Relaxed surfaces of Zr4GaC3 (P63/mmc)

Miller indices refer to the conventional cell with roughly a = 3.3 Å, c = 25.0 Å. A slab's termination, or an adsorbate's site, needn't be the most stable one. Unless it was free, the lattice is the bulk crystal's, which may come from another functional.

A (10-10) slab (24 C, 8 Ga and 32 Zr atoms), relaxed in r2SCAN:
64
Lattice="3.3478 0 0 0 24.8342 0 0 0 31.4293" pbc="T T F"
Ga 0 18.626 8.106
Zr 1.674 16.316 8.614
Zr 1.674 20.935 8.614
C 0 15.206 9.516
C 0 22.045 9.516
Ga 1.674 18.626 10.326
Zr 1.674 13.845 10.604
Zr 1.674 23.406 10.604
C 0 12.488 11.411
C 0 24.764 11.411
Zr 0 16.489 11.457
Zr 0 20.762 11.457
Zr 1.674 1.214 12.4
Zr 1.674 11.203 12.4
C 1.674 15.244 12.4
C 1.674 22.007 12.4
C 0 2.716 13.263
C 0 9.701 13.263
Zr 0 13.803 13.378
Zr 0 23.449 13.378
Ga 0 18.626 13.642
Zr 1.674 3.893 14.153
Zr 1.674 8.524 14.153
C 1.674 12.44 14.266
C 1.674 24.811 14.266
Zr 1.674 16.374 14.377
Zr 1.674 20.877 14.377
Zr 0 1.306 15.207
Ga 0 6.209 15.213
Zr 0 11.111 15.207
C 0 15.184 15.315
C 0 22.067 15.315
C 1.674 2.767 16.114
C 1.674 9.65 16.114
Zr 1.674 13.723 16.223
Ga 1.674 18.626 16.216
Zr 1.674 23.528 16.223
Zr 0 3.957 17.053
Zr 0 8.46 17.053
C 0 0.023 17.163
C 0 12.394 17.163
Zr 0 16.31 17.276
Zr 0 20.941 17.276
Ga 1.674 6.209 17.787
Zr 1.674 1.386 18.051
Zr 1.674 11.031 18.051
C 1.674 15.134 18.166
C 1.674 22.118 18.166
C 0 2.827 19.029
C 0 9.59 19.029
Zr 0 13.631 19.029
Zr 0 23.62 19.029
C 1.674 0.07 20.018
Zr 1.674 4.072 19.972
Zr 1.674 8.345 19.972
C 1.674 12.347 20.018
Zr 0 1.428 20.825
Zr 0 10.989 20.825
Ga 0 6.209 21.104
C 1.674 2.789 21.913
C 1.674 9.628 21.913
Zr 0 3.899 22.816
Zr 0 8.518 22.816
Ga 1.674 6.209 23.323

A (0001) slab (6 C, 2 Ga and 8 Zr atoms), relaxed in r2SCAN with the first 9 atoms held:
16
Lattice="3.3478 0 0 -1.6739 2.8993 0 0 0 37.5741" pbc="T T F"
Zr 1.674 0.966 12.396
C 0 0 13.709
Zr 0 1.933 15.021
C 1.674 0.966 16.49
Zr 0 0 17.657
Ga 0 1.933 19.917
Zr 0 0 22.177
C 1.674 0.966 23.344
Zr 0 1.933 24.813
Ga 1.674 0.966 7.57
Zr 0 0 9.757
C 0 1.933 10.941
C 0 0 26.122
Zr 1.674 0.966 27.427
C 0 1.933 28.93
Zr 0 0 30.038

A (10-19) slab (36 C, 12 Ga and 48 Zr atoms), relaxed in r2SCAN with the first 35 atoms held:
96
Lattice="3.3478 0 0 1.6739 36.0224 0 0 0 26.8547" pbc="T T F"
Zr 3.348 19.683 11.36
C 1.674 31.822 11.498
Zr 1.674 7.939 11.636
C 3.348 9.443 11.814
Zr 1.674 29.517 11.879
C 1.674 27.104 12.148
Zr 1.674 11.156 12.212
Ga 1.674 21.941 12.33
Zr 1.674 0.622 12.359
C 3.348 12.761 12.497
Zr 1.674 24.9 12.635
Ga 1.674 3.58 12.664
Zr 1.674 14.366 12.782
C 3.348 34.44 12.846
Zr 3.348 32.027 13.115
C 3.348 16.079 13.18
Zr 1.674 17.583 13.358
C 3.348 29.722 13.496
Zr 3.348 5.838 13.634
C 1.674 7.343 13.813
Zr 3.348 27.417 13.878
C 3.348 25.004 14.146
Zr 3.348 9.056 14.211
Ga 3.348 19.841 14.329
Zr 1.674 34.544 14.358
C 1.674 10.661 14.496
Zr 3.348 22.799 14.634
Ga 3.348 1.48 14.662
Zr 3.348 12.266 14.78
C 1.674 32.34 14.845
Zr 1.674 29.927 15.114
C 1.674 13.979 15.178
Zr 3.348 15.483 15.357
C 1.674 27.622 15.495
Zr 1.674 3.738 15.633
Zr 1.681 12.239 7.668
C 1.671 35.701 7.697
C 3.355 13.629 7.851
Zr 1.671 33.643 8.023
Zr 1.677 15.358 8.317
C 1.674 31.263 8.358
C 3.349 16.934 8.503
Zr 1.578 4.891 8.59
Zr 1.673 29.249 8.615
Zr 1.669 0.236 8.907
Ga 3.18 7.3 8.928
Zr 1.676 18.49 8.892
C 1.668 2.888 9.012
C 3.349 20.239 9.101
Ga 1.67 24.838 9.22
Zr 1.674 21.673 9.324
C 3.346 33.892 9.467
Zr 3.358 10.059 9.663
C 1.687 11.54 9.772
Zr 3.347 31.612 9.875
C 3.347 29.175 10.078
Zr 3.35 13.264 10.242
Zr 3.338 2.69 10.35
C 1.677 14.851 10.486
Zr 3.348 26.965 10.627
Ga 3.345 23.526 10.739
Zr 3.351 16.465 10.837
C 3.346 0.519 10.891
Ga 3.289 5.561 10.882
C 1.674 18.156 11.136
Zr 1.673 34.153 11.155
C 3.346 5.268 15.862
Zr 1.676 25.281 15.858
Zr 1.669 6.961 16.157
Ga 1.777 17.85 16.185
C 1.682 22.942 16.232
Ga 3.349 35.92 16.249
Zr 3.348 32.464 16.364
C 3.341 8.574 16.507
Zr 1.706 20.692 16.607
Zr 1.666 10.168 16.752
C 3.349 30.25 16.941
Zr 3.35 27.828 17.072
C 3.315 11.895 17.216
Zr 1.651 13.386 17.335
C 3.352 25.547 17.606
Zr 3.347 1.748 17.673
Zr 3.361 23.113 17.802
Ga 1.676 34.587 17.787
C 1.672 3.184 17.89
C 3.378 20.767 18.002
Zr 3.344 4.936 18.103
Ga 2.279 16.145 18.111
Zr 1.675 30.158 18.399
C 1.669 6.493 18.488
Zr 3.537 18.719 18.493
C 1.675 28.077 18.643
Zr 3.34 8.073 18.677
Zr 1.678 25.964 18.984
C 1.658 9.804 19.139
Zr 3.33 11.197 19.321

A (10-18) slab (30 C, 10 Ga and 40 Zr atoms), relaxed in r2SCAN:
80
Lattice="3.3478 0 0 0 33.9811 0 0 0 25.3281" pbc="T T F"
C 0 0.16 7.384
Zr 1.674 8.415 7.853
C 0 9.816 8.005
Zr 1.674 24.949 7.97
Zr 0 32.109 7.973
Ga 1.674 21.86 8.194
Zr 1.674 11.559 8.435
Zr 1.674 0.817 8.469
C 0 13.143 8.591
C 0 29.924 8.617
Zr 1.674 14.698 8.958
Zr 0 27.795 8.975
Ga 1.674 3.74 9.119
C 0 16.466 9.181
Zr 1.674 17.894 9.301
C 0 25.327 9.291
C 1.674 32.616 9.43
Ga 0 20.262 9.621
Zr 0 6.254 9.865
C 1.674 7.775 9.966
Zr 1.674 30.308 10.014
Zr 0 23.177 10.069
Zr 0 9.505 10.395
C 1.674 28.023 10.492
C 1.674 11.103 10.617
Ga 0 1.957 10.873
Zr 0 12.725 10.929
Zr 0 32.989 10.98
Zr 1.674 25.768 11.076
C 1.674 14.407 11.192
Zr 0 15.945 11.416
C 1.674 23.356 11.554
C 0 30.819 11.78
Zr 1.674 4.227 11.921
C 0 5.769 12.031
Zr 1.674 21.11 12.105
Ga 1.674 18.181 12.174
Zr 0 28.353 12.156
Zr 1.674 7.463 12.405
C 0 9.075 12.664
C 0 26.065 12.664
Zr 1.674 10.686 12.923
Zr 0 23.777 13.172
Zr 1.674 31.02 13.223
Ga 1.674 33.949 13.154
C 0 12.38 13.297
Zr 1.674 13.922 13.407
C 0 21.312 13.549
C 1.674 28.774 13.774
Zr 0 2.204 13.913
C 1.674 3.742 14.136
Zr 0 19.141 14.348
Zr 1.674 26.362 14.252
Zr 0 5.424 14.399
Ga 0 16.192 14.455
C 1.674 7.047 14.711
C 1.674 24.108 14.836
Zr 0 8.644 14.933
Zr 1.674 21.822 15.314
Zr 0 28.954 15.259
C 1.674 10.375 15.362
Zr 0 11.895 15.463
Ga 0 31.868 15.707
C 1.674 19.515 15.898
Zr 1.674 0.256 16.027
C 0 26.804 16.037
C 0 1.683 16.147
Ga 1.674 14.41 16.209
Zr 1.674 3.452 16.37
Zr 0 24.335 16.354
C 0 5.006 16.737
C 0 22.207 16.711
Zr 1.674 6.591 16.893
Zr 1.674 17.332 16.859
Ga 1.674 30.271 17.134
C 0 8.333 17.323
Zr 0 20.022 17.355
Zr 1.674 27.182 17.358
Zr 1.674 9.734 17.475
C 0 17.99 17.944

A (10-17) slab (30 C, 10 Ga and 40 Zr atoms), relaxed in r2SCAN with the first 26 atoms held:
80
Lattice="3.3478 0 0 1.6739 32.0722 0 0 0 26.0378" pbc="T T F"
C 3.348 25.637 10.978
C 3.348 16.661 11.131
Zr 1.674 18.176 11.121
Zr 1.674 30.642 11.324
Zr 3.348 23.511 11.736
Ga 3.348 20.538 11.803
C 1.674 28.403 11.99
Zr 1.674 1.223 12.244
Ga 1.674 4.196 12.177
Zr 1.674 26.163 12.656
C 1.674 8.072 12.849
Zr 3.348 6.557 12.859
Zr 3.348 9.821 13.03
C 3.348 31.169 13.002
C 1.674 11.449 13.112
Zr 3.348 13.077 13.195
C 1.674 23.803 13.223
C 1.674 14.827 13.376
Zr 3.348 16.341 13.366
Zr 3.348 28.808 13.569
Ga 1.674 18.703 14.048
Zr 1.674 21.676 13.981
C 3.348 26.568 14.235
Ga 3.348 2.361 14.422
Zr 1.674 31.46 14.488
Zr 3.348 24.329 14.901
Zr 1.674 4.739 7.738
C 1.674 31.763 7.732
Ga 1.674 7.624 7.889
Zr 1.674 29.759 8.305
Zr 3.348 10.259 8.379
C 1.674 11.717 8.397
Zr 3.348 13.47 8.636
C 1.674 15.089 8.635
C 1.674 2.939 8.656
Zr 3.348 16.672 8.841
C 1.674 18.447 8.849
Zr 1.674 0.408 8.875
Zr 3.348 19.892 8.906
C 1.674 27.416 8.953
Zr 1.674 25.416 9.5
Ga 1.674 22.127 9.744
C 3.348 30.188 9.709
Ga 3.348 6.096 9.812
Zr 3.348 3.055 9.989
Zr 3.348 27.958 10.384
Zr 1.674 8.404 10.641
C 3.348 9.923 10.595
C 3.348 0.948 10.796
Zr 1.674 11.653 10.798
C 3.348 13.273 10.86
Zr 1.674 14.915 10.999
Zr 1.674 4.73 15.079
C 3.348 6.284 15.122
Zr 1.674 7.996 15.232
C 1.674 29.332 15.313
C 3.348 9.641 15.372
Zr 1.674 11.255 15.43
C 3.348 12.99 15.635
Zr 1.674 14.504 15.592
C 3.348 22.021 15.555
Zr 1.674 27.015 15.784
Zr 3.348 19.803 16.209
Ga 3.348 16.842 16.409
Ga 1.674 0.739 16.51
C 1.674 24.802 16.611
Zr 3.348 29.544 16.75
Zr 1.674 22.391 17.068
Zr 3.348 3.007 17.305
C 3.348 27.462 17.309
C 1.674 4.456 17.355
Zr 3.348 6.235 17.385
C 1.674 7.823 17.596
Zr 3.348 9.443 17.596
C 1.674 20.145 17.566
C 1.674 11.202 17.833
Zr 3.348 12.661 17.848
Zr 3.348 25.425 17.912
Ga 1.674 15.383 18.331
Zr 1.674 18.274 18.471

A (10-17) slab (30 C, 10 Ga and 40 Zr atoms), relaxed in r2SCAN with the first 29 atoms held:
80
Lattice="3.3478 0 0 1.6739 32.0722 0 0 0 25.8125" pbc="T T F"
Zr 1.674 0.648 11.039
C 1.674 21.995 11.011
C 3.348 2.276 11.121
Zr 1.674 3.904 11.203
C 3.348 14.629 11.231
C 3.348 5.653 11.385
Zr 1.674 7.168 11.375
Zr 1.674 19.635 11.578
Zr 3.348 12.503 11.99
Ga 3.348 9.53 12.056
C 1.674 17.395 12.244
Ga 3.348 25.26 12.431
Zr 3.348 22.287 12.497
Zr 1.674 15.155 12.909
Zr 1.674 27.622 13.112
C 3.348 29.137 13.102
C 3.348 20.161 13.256
Zr 1.674 30.886 13.284
C 1.674 0.442 13.366
Zr 3.348 2.07 13.448
C 1.674 12.795 13.476
C 1.674 3.819 13.63
Zr 3.348 5.334 13.62
Zr 3.348 17.8 13.823
Zr 1.674 10.668 14.235
Ga 1.674 7.695 14.301
C 3.348 15.56 14.488
Zr 1.674 20.452 14.742
Ga 1.674 23.425 14.676
Zr 3.348 15.737 7.648
C 1.674 20.824 7.992
Zr 3.348 25.817 7.996
Ga 3.348 28.701 8.136
Ga 3.348 12.277 8.321
Zr 1.674 18.836 8.52
C 1.674 0.718 8.642
Zr 1.674 31.326 8.628
Zr 3.348 2.46 8.877
C 1.674 4.095 8.872
C 1.674 16.4 8.862
C 3.348 24.021 8.922
Zr 3.348 5.676 9.081
C 1.674 7.469 9.091
Zr 3.348 8.912 9.12
Zr 3.348 21.526 9.138
Zr 1.674 14.254 9.783
C 3.348 19.192 9.972
Ga 1.674 11.066 10.063
Ga 1.674 27.174 10.061
Zr 1.674 24.136 10.256
Zr 3.348 16.945 10.677
C 1.674 30.993 10.845
Zr 3.348 29.477 10.894
Zr 3.348 13.334 15.129
Zr 3.348 25.784 15.326
C 1.674 27.34 15.369
Zr 3.348 29.046 15.477
C 1.674 18.338 15.554
C 1.674 30.692 15.619
Zr 1.674 0.231 15.666
Zr 1.674 3.506 15.846
C 3.348 11.046 15.771
C 3.348 1.984 15.905
Zr 1.674 16.048 16.019
Ga 3.348 5.96 16.371
Zr 3.348 8.839 16.722
Ga 3.348 21.797 16.766
C 1.674 13.874 16.887
Zr 3.348 18.582 16.99
Zr 1.674 11.494 17.273
Zr 1.674 24.06 17.549
C 3.348 16.512 17.55
C 3.348 25.509 17.606
Zr 1.674 27.273 17.631
C 1.674 9.489 17.805
C 3.348 28.87 17.844
Zr 1.674 30.458 17.837
C 1.674 0.173 18.08
Zr 3.348 1.578 18.076
Zr 3.348 14.514 18.179

A (10-16) slab (30 C, 10 Ga and 40 Zr atoms), relaxed in r2SCAN with the first 32 atoms held:
80
Lattice="3.3478 0 0 0 30.3208 0 0 0 26.4646" pbc="T T F"
Zr 1.674 23.146 11.1
C 0 28.164 11.075
C 1.674 20.834 11.841
Zr 0 25.851 11.815
Ga 1.674 1.204 12.249
Zr 0 13.404 12.536
Zr 1.674 28.565 12.536
C 1.674 5.119 12.632
C 1.674 8.507 12.645
Zr 0 10.136 12.607
C 0 23.667 12.645
Zr 0 6.877 12.684
C 1.674 11.894 12.658
Zr 0 3.609 12.754
Zr 1.674 18.77 12.754
Ga 1.674 15.81 13.041
C 1.674 26.5 13.45
Zr 0 21.483 13.475
C 0 19.171 14.215
Zr 1.674 24.188 14.19
Ga 0 29.861 14.624
Zr 1.674 11.741 14.91
Zr 0 26.901 14.91
C 0 3.456 15.007
C 0 6.843 15.02
Zr 1.674 8.473 14.981
C 0 10.231 15.033
C 1.674 22.004 15.02
Zr 1.674 1.946 15.129
Zr 1.674 5.214 15.058
Zr 0 17.106 15.129
Ga 0 14.146 15.416
Ga 1.674 4.323 7.714
Zr 1.674 1.434 7.785
Zr 0 16.666 7.849
C 1.674 8.436 7.92
C 1.674 11.826 7.908
C 1.674 15.215 7.911
Zr 0 6.978 8.008
Zr 0 10.203 8.025
Zr 0 13.423 7.998
Zr 1.674 21.888 8.079
C 0 26.808 8.156
Ga 1.674 19.013 8.345
Zr 0 24.844 8.803
C 1.674 30.039 8.849
C 0 22.431 9.348
Zr 1.674 27.57 9.25
Ga 0 2.942 9.739
C 0 6.804 10.245
Zr 1.674 15.079 10.2
C 1.674 25.309 10.25
Zr 0 30.248 10.171
Zr 1.674 8.543 10.318
C 0 10.16 10.258
Zr 1.674 11.809 10.277
C 0 13.534 10.257
Zr 1.674 5.293 10.405
Zr 0 20.4 10.399
Ga 0 17.496 10.638
Zr 1.674 19.834 15.828
C 0 24.855 15.876
Zr 0 22.609 16.513
C 1.674 17.607 16.638
Ga 1.674 28.395 16.827
Zr 0 3.604 17.305
Zr 0 6.821 17.272
Zr 0 10.031 17.281
Zr 1.674 25.208 17.289
C 1.674 1.831 17.413
C 1.674 5.198 17.398
C 1.674 8.567 17.365
Zr 0 0.381 17.46
C 0 20.507 17.54
Ga 1.674 12.612 17.556
Zr 1.674 15.485 17.758
C 1.674 23.185 18.002
Zr 0 18.171 18.099
C 0 16.215 18.788
Zr 1.674 21.242 18.781

A (10-12) slab (24 C, 8 Ga and 32 Zr atoms), relaxed in r2SCAN with the first 40 atoms held:
64
Lattice="3.3478 0 0 0 25.5022 0 0 0 30.9123" pbc="T T F"
Zr 1.674 9.275 11.864
Zr 0 14.618 12.119
C 0 7.625 12.471
Zr 0 24.583 12.461
C 1.674 13.263 12.795
Zr 1.674 21.807 12.805
Zr 1.674 6.269 13.147
Zr 0 19.02 13.147
Zr 0 11.612 13.402
Ga 0 3.848 13.574
C 1.674 0.292 13.736
C 1.674 10.114 14.044
C 0 22.865 14.044
C 1.674 19.936 14.353
Ga 0 16.38 14.515
Zr 0 8.616 14.687
Zr 0 1.208 14.942
Zr 1.674 13.959 14.942
C 1.674 6.966 15.294
Zr 1.674 23.924 15.284
C 0 12.603 15.618
Zr 0 21.147 15.628
Zr 0 5.61 15.97
Zr 1.674 18.361 15.97
Zr 1.674 10.953 16.225
Ga 1.674 3.189 16.397
C 0 25.135 16.559
C 0 9.455 16.868
C 1.674 22.206 16.868
C 0 19.277 17.176
Ga 1.674 15.721 17.338
Zr 1.674 7.957 17.51
Zr 1.674 0.549 17.766
Zr 0 13.3 17.766
C 0 6.306 18.118
Zr 0 23.265 18.107
C 1.674 11.944 18.441
Zr 1.674 20.488 18.452
Zr 1.674 4.951 18.793
Zr 0 10.294 19.049
Zr 0 20.266 7.773
C 1.674 21.289 8.653
Ga 0 17.582 9.066
Zr 1.674 15.202 9.347
C 0 13.887 9.946
Zr 0 22.402 10.101
Zr 1.674 19.664 10.364
Zr 1.674 12.278 10.707
C 0 10.758 11.192
C 1.674 23.553 11.198
Ga 1.674 17.055 11.568
C 0 20.659 11.556
Ga 0 2.514 19.345
C 1.674 24.412 19.356
C 1.674 8.811 19.72
C 0 21.518 19.714
Zr 0 7.291 20.206
Zr 0 25.407 20.549
Zr 1.674 22.669 20.812
C 1.674 5.682 20.966
Zr 0 4.367 21.565
Ga 1.674 1.987 21.846
C 0 23.783 22.259
Zr 1.674 24.806 23.139

A (1 0 -1 11) slab (36 C, 12 Ga and 48 Zr atoms), relaxed in r2SCAN with the first 35 atoms held:
96
Lattice="3.3478 0 0 1.6739 40.4209 0 0 0 25.6864" pbc="T T F"
Zr 3.348 5.203 11.066
Zr 1.674 13.773 11.061
Zr 1.674 38.272 11.063
C 1.674 36.03 11.33
C 1.674 6.682 11.393
Ga 1.674 21.356 11.361
Zr 1.674 33.602 11.358
C 1.674 31.271 11.51
C 3.348 15.438 11.627
Ga 3.348 0.764 11.658
C 1.674 26.511 11.69
Zr 1.674 28.939 11.662
Zr 3.348 8.347 11.959
Zr 1.674 16.917 11.953
Zr 1.674 24.27 11.957
C 1.674 9.916 12.401
Zr 1.674 2.916 12.848
Zr 3.348 11.486 12.842
Zr 3.348 35.984 12.844
Ga 3.348 19.069 13.143
Zr 3.348 31.315 13.139
C 3.348 33.742 13.111
C 3.348 4.395 13.174
C 3.348 28.983 13.291
C 1.674 13.151 13.408
Zr 3.348 26.652 13.443
Ga 3.348 38.898 13.44
C 3.348 24.224 13.471
Zr 1.674 6.06 13.74
Zr 3.348 14.63 13.735
Zr 3.348 21.982 13.738
C 3.348 7.629 14.182
Zr 3.348 0.628 14.629
Zr 1.674 9.198 14.624
Zr 1.674 33.697 14.625
Zr 3.348 2.178 7.429
Zr 3.348 9.833 7.55
C 3.348 0.156 7.853
C 1.674 11.212 7.861
Zr 1.674 38.06 7.959
C 1.674 35.842 8.055
Ga 3.348 4.981 8.191
Zr 1.674 33.5 8.197
C 3.348 20.384 8.263
C 1.674 31.123 8.294
Zr 1.674 21.592 8.379
Ga 1.674 25.031 8.424
Zr 1.674 29.047 8.375
Zr 3.348 12.886 8.481
C 1.674 14.445 8.838
Zr 1.674 0.122 9.231
Zr 1.674 7.447 9.29
Zr 3.348 15.962 9.374
C 3.348 38.251 9.444
Zr 3.348 35.882 9.546
C 3.348 8.943 9.576
C 3.348 33.547 9.634
Ga 3.348 23.499 9.715
Ga 1.674 3.085 9.77
C 3.348 28.839 9.817
Zr 3.348 31.25 9.839
C 1.674 17.6 9.862
Zr 3.348 19.132 9.955
Zr 1.674 10.617 10.2
Zr 3.348 26.592 10.185
C 3.348 12.192 10.597
Ga 1.674 37.196 14.843
C 1.674 2.127 14.999
Zr 1.674 29.003 14.955
C 1.674 31.444 14.996
Ga 1.674 16.722 15.075
C 3.348 10.889 15.224
C 1.674 26.711 15.17
Zr 1.674 24.373 15.258
C 1.674 22.007 15.362
Zr 3.348 3.78 15.452
Zr 1.674 12.381 15.513
Zr 1.674 19.715 15.557
C 1.674 5.379 16.037
Ga 3.348 35.723 16.23
Zr 3.348 6.979 16.355
Zr 3.348 31.195 16.436
C 3.348 29.13 16.505
Zr 3.348 38.862 16.461
Ga 3.348 14.835 16.608
Zr 3.348 26.753 16.605
C 3.348 24.412 16.744
Zr 3.348 22.19 16.844
C 1.674 40.285 16.844
C 1.674 8.644 16.917
C 3.348 19.679 16.937
Zr 1.674 1.521 17.172
Zr 3.348 10.028 17.256
Zr 3.348 17.67 17.395
C 3.348 3.128 17.759
Zr 1.674 4.532 18.06

A (0001) slab (12 C, 4 Ga and 16 Zr atoms), relaxed in r2SCAN:
32
Lattice="3.3478 0 0 0 5.7986 0 0 0 39.8342" pbc="T T F"
Ga 1.674 0.413 7.704
Zr 1.674 2.951 9.745
Zr 0 0.02 9.792
C 0 1.996 10.892
C 1.674 4.844 10.981
Zr 1.674 1.001 12.406
Zr 0 3.906 12.396
C 0 0.041 13.713
C 1.674 2.93 13.721
Zr 0 1.969 15.021
Zr 1.674 4.869 15.024
C 1.674 1.002 16.496
C 0 3.903 16.494
Zr 0 0.035 17.66
Zr 1.674 2.936 17.66
Ga 0 1.971 19.917
Ga 1.674 4.87 19.917
Zr 0 0.037 22.174
Zr 1.674 2.935 22.174
C 1.674 1.003 23.34
C 0 3.902 23.338
Zr 0 1.969 24.81
Zr 1.674 4.869 24.813
C 0 0.03 26.113
C 1.674 2.94 26.121
Zr 1.674 1.007 27.438
Zr 0 3.901 27.428
C 0 1.945 28.854
C 1.674 4.895 28.942
Zr 1.674 2.92 30.043
Zr 0 0.052 30.089
Ga 0 3.312 32.13

A (10-13) slab (24 C, 8 Ga and 32 Zr atoms), relaxed in r2SCAN with the first 27 atoms held:
64
Lattice="3.3478 0 0 1.6739 26.3133 0 0 0 28.5965" pbc="T T F"
Ga 3.348 2.665 11.769
C 1.674 12.108 12.005
Zr 3.348 10.402 12.431
Zr 1.674 26.206 12.847
C 1.674 8.844 12.91
Zr 1.674 20.602 12.932
Zr 3.348 23.399 12.888
Zr 3.348 17.795 12.973
Zr 3.348 7.286 13.388
C 1.674 5.58 13.814
Ga 3.348 15.023 14.05
Zr 1.674 12.57 14.215
Zr 3.348 4.159 14.341
C 1.674 18.576 14.27
C 3.348 21.521 14.278
C 1.674 24.466 14.285
Ga 1.674 1.707 14.506
C 3.348 11.15 14.741
Zr 1.674 9.444 15.168
C 3.348 7.886 15.646
Zr 1.674 22.441 15.624
Zr 3.348 25.248 15.583
Zr 1.674 16.837 15.709
Zr 3.348 19.644 15.668
Zr 1.674 6.327 16.124
C 3.348 4.621 16.551
Ga 1.674 14.065 16.786
Zr 3.348 19.568 7.718
Ga 3.348 16.801 8.712
C 1.674 20.456 8.712
Zr 1.674 14.42 8.797
C 3.348 13.055 9.268
Zr 1.674 11.372 9.841
C 3.348 9.816 10.179
Zr 1.674 18.713 10.258
Zr 3.348 21.468 10.29
Zr 1.674 8.269 10.733
C 3.348 6.577 11.103
Ga 1.674 16.019 11.199
Zr 3.348 13.573 11.511
C 3.348 19.553 11.548
C 1.674 22.353 11.482
Zr 1.674 5.182 11.57
C 3.348 25.379 11.924
Zr 1.674 3.152 17.044
Zr 3.348 11.546 16.983
C 3.348 17.731 16.965
C 1.674 20.549 17.005
C 3.348 23.509 17.003
Ga 3.348 0.689 17.383
C 1.674 10.15 17.454
Zr 3.348 8.457 17.823
Zr 1.674 18.736 18.29
Zr 3.348 21.536 18.319
Zr 1.674 24.291 18.319
C 1.674 6.906 18.38
Zr 3.348 5.35 18.713
C 1.674 3.649 19.286
Zr 3.348 2.288 19.762
C 3.348 19.632 19.766
C 1.674 22.515 19.762
Ga 3.348 26.168 19.915
Zr 1.674 20.577 20.882
Zr 3.348 23.374 20.946
